Relaxed surfaces of GdCrO3 (Pnma)

Miller indices refer to the conventional cell with roughly a = 5.5 Å, b = 7.6 Å, c = 5.3 Å. A slab's termination, or an adsorbate's site, needn't be the most stable one. Unless it was free, the lattice is the bulk crystal's, which may come from another functional.

A (100) slab with H added as an adsorbate (8 Cr, 8 Gd, 1 H and 24 O atoms, net moment 1 μB), relaxed in r2SCAN+U with the first 12 atoms held:
41
Lattice="5.3112 0 0 0 7.6111 0 0 0 25.9245" pbc="T T F"
O 0.879 3.944 6.669
O 0.876 7.47 6.668
Gd 0.121 1.9 7.353
O 3.101 5.709 7.35
Cr 2.516 3.894 7.631
Cr 2.515 7.524 7.626
O 2.311 1.904 7.663
Gd 0.013 5.704 7.779
O 4.233 0.37 8.678
O 4.236 3.439 8.682
O 1.654 4.177 9.282
O 1.656 7.245 9.28
Gd 2.814 1.907 9.973
O 4.813 5.708 10.141
Cr 0.01 3.825 10.321
Cr 0.008 7.595 10.298
O 0.534 1.907 10.384
Gd 2.618 5.708 10.726
O 3.733 0.376 11.438
O 3.74 3.418 11.476
O 1.092 4.197 11.995
O 1.085 7.256 11.969
Gd 5.265 1.875 12.689
O 3.217 5.707 13.011
Cr 2.695 0.031 13.125
Cr 2.666 3.787 13.156
O 2.123 1.91 13.348
Gd 0.166 5.763 13.434
O 4.295 0.436 14.146
O 4.32 3.351 14.211
O 1.599 4.197 14.791
O 1.656 7.249 14.787
Gd 2.854 1.813 15.637
O 4.925 5.67 15.695
Cr 5.203 3.798 15.803
Cr 0.04 7.564 15.976
Gd 2.776 5.742 16.17
O 0.532 1.941 16.431
O 3.618 3.632 16.816
O 3.601 0.119 16.858
H 0.227 1.937 17.349

A (100) slab with H added as an adsorbate (8 Cr, 8 Gd, 1 H and 24 O atoms, net moment 1 μB), relaxed in r2SCAN+U with the first 12 atoms held:
41
Lattice="5.3112 0 0 0 7.6111 0 0 0 25.9245" pbc="T T F"
O 0.879 3.944 6.669
O 0.876 7.47 6.668
Gd 0.121 1.9 7.353
O 3.101 5.709 7.35
Cr 2.516 3.894 7.631
Cr 2.515 7.524 7.626
O 2.311 1.904 7.663
Gd 0.013 5.704 7.779
O 4.233 0.37 8.678
O 4.236 3.439 8.682
O 1.654 4.177 9.282
O 1.656 7.245 9.28
Gd 2.816 1.904 9.986
O 4.821 5.714 10.147
Cr 0.009 3.817 10.315
Cr 0.013 7.606 10.311
O 0.54 1.906 10.421
Gd 2.627 5.707 10.701
O 3.757 0.395 11.482
O 3.741 3.425 11.461
O 1.088 4.191 11.956
O 1.107 7.237 11.959
Gd 5.263 1.904 12.761
O 3.205 5.714 12.982
Cr 2.67 0.013 13.14
Cr 2.667 3.797 13.128
Gd 0.155 5.709 13.349
O 2.148 1.904 13.35
O 4.315 0.332 14.207
O 4.272 3.413 14.161
O 1.544 4.295 14.708
O 1.539 7.17 14.727
Gd 2.772 1.951 15.688
Cr 5.222 3.906 15.829
Cr 5.272 0.129 15.862
O 0.569 1.867 16.093
Gd 2.629 5.722 16.176
O 3.62 0.071 16.763
O 3.522 3.8 16.772
O 0.44 5.783 16.908
H 0.016 5.822 17.771

A (100) slab with H added as an adsorbate (8 Cr, 8 Gd, 1 H and 24 O atoms, net moment 1 μB), relaxed in r2SCAN+U with the first 12 atoms held:
41
Lattice="5.3112 0 0 0 7.6111 0 0 0 25.9245" pbc="T T F"
O 0.879 3.944 6.669
O 0.876 7.47 6.668
Gd 0.121 1.9 7.353
O 3.101 5.709 7.35
Cr 2.516 3.894 7.631
Cr 2.515 7.524 7.626
O 2.311 1.904 7.663
Gd 0.013 5.704 7.779
O 4.233 0.37 8.678
O 4.236 3.439 8.682
O 1.654 4.177 9.282
O 1.656 7.245 9.28
Gd 2.811 1.901 9.976
O 4.809 5.713 10.131
Cr 0.007 3.826 10.306
Cr 0.01 7.594 10.318
O 0.531 1.903 10.409
Gd 2.616 5.709 10.719
O 3.73 3.443 11.423
O 3.745 0.385 11.471
O 1.074 4.181 11.97
O 1.085 7.211 12
Gd 5.26 1.928 12.724
O 3.209 5.718 13.036
Cr 2.672 0.021 13.125
Cr 2.695 3.784 13.087
O 2.153 1.903 13.267
Gd 0.16 5.643 13.476
O 4.288 3.44 14.114
O 4.281 0.423 14.245
O 1.657 4.146 14.764
O 1.639 7.252 14.789
Gd 2.775 2.039 15.568
Cr 0.029 0.113 15.769
O 5.025 5.768 15.784
Cr 0.066 3.776 16.03
Gd 2.852 5.572 16.04
O 0.605 1.856 16.173
O 3.631 0.217 16.944
O 3.567 3.669 16.854
H 3.843 0.545 17.824

A (100) slab with H added as an adsorbate (8 Cr, 8 Gd, 1 H and 24 O atoms, net moment 1 μB), relaxed in r2SCAN+U with the first 12 atoms held:
41
Lattice="5.3112 0 0 0 7.6111 0 0 0 25.9245" pbc="T T F"
O 0.879 3.944 6.669
O 0.876 7.47 6.668
Gd 0.121 1.9 7.353
O 3.101 5.709 7.35
Cr 2.516 3.894 7.631
Cr 2.515 7.524 7.626
O 2.311 1.904 7.663
Gd 0.013 5.704 7.779
O 4.233 0.37 8.678
O 4.236 3.439 8.682
O 1.654 4.177 9.282
O 1.656 7.245 9.28
Gd 2.809 1.903 9.974
O 4.813 5.708 10.132
Cr 0.01 3.825 10.319
Cr 0.007 7.593 10.305
O 0.528 1.904 10.408
Gd 2.616 5.717 10.716
O 3.732 0.368 11.437
O 3.739 3.427 11.454
O 1.087 4.209 11.985
O 1.069 7.238 11.983
Gd 5.257 1.87 12.723
O 3.204 5.706 13.031
Cr 2.693 0.021 13.113
Cr 2.674 3.79 13.098
O 2.153 1.909 13.266
Gd 0.156 5.74 13.471
O 4.265 0.405 14.175
O 4.319 3.433 14.166
O 1.622 4.147 14.761
O 1.679 7.237 14.791
Gd 2.735 1.911 15.555
Cr 5.228 3.687 15.813
O 4.992 5.67 15.773
Cr 0.105 0.023 15.968
Gd 2.813 5.618 16.03
O 0.569 1.933 16.145
O 3.57 3.613 16.775
O 3.612 0.156 17.003
H 3.729 0.447 17.912

A (100) slab (8 Cr, 8 Gd and 24 O atoms), relaxed in r2SCAN+U with the first 12 atoms held:
40
Lattice="5.3112 0 0 0 7.6111 0 0 0 25.9245" pbc="T T F"
O 0.879 3.944 6.669
O 0.876 7.47 6.668
Gd 0.121 1.9 7.353
O 3.101 5.709 7.35
Cr 2.516 3.894 7.631
Cr 2.515 7.524 7.626
O 2.311 1.904 7.663
Gd 0.013 5.704 7.779
O 4.233 0.37 8.678
O 4.236 3.439 8.682
O 1.654 4.177 9.282
O 1.656 7.245 9.28
Gd 2.813 1.904 9.977
O 4.816 5.71 10.137
Cr 0.008 3.825 10.314
Cr 0.008 7.595 10.307
O 0.528 1.905 10.405
Gd 2.62 5.709 10.718
O 3.739 0.377 11.452
O 3.736 3.433 11.455
O 1.083 4.182 11.978
O 1.081 7.238 11.974
Gd 5.276 1.904 12.711
O 3.183 5.711 13.024
Cr 2.663 0.019 13.115
Cr 2.663 3.79 13.123
O 2.16 1.905 13.292
Gd 0.157 5.709 13.452
O 4.308 0.372 14.149
O 4.311 3.44 14.149
O 1.579 7.244 14.748
O 1.576 4.176 14.751
Gd 2.672 1.897 15.65
Cr 5.173 0.088 15.798
Cr 5.172 3.718 15.803
O 4.967 5.709 15.766
O 0.447 1.903 16.078
Gd 2.778 5.704 16.078
O 3.537 0.14 16.763
O 3.532 3.664 16.761
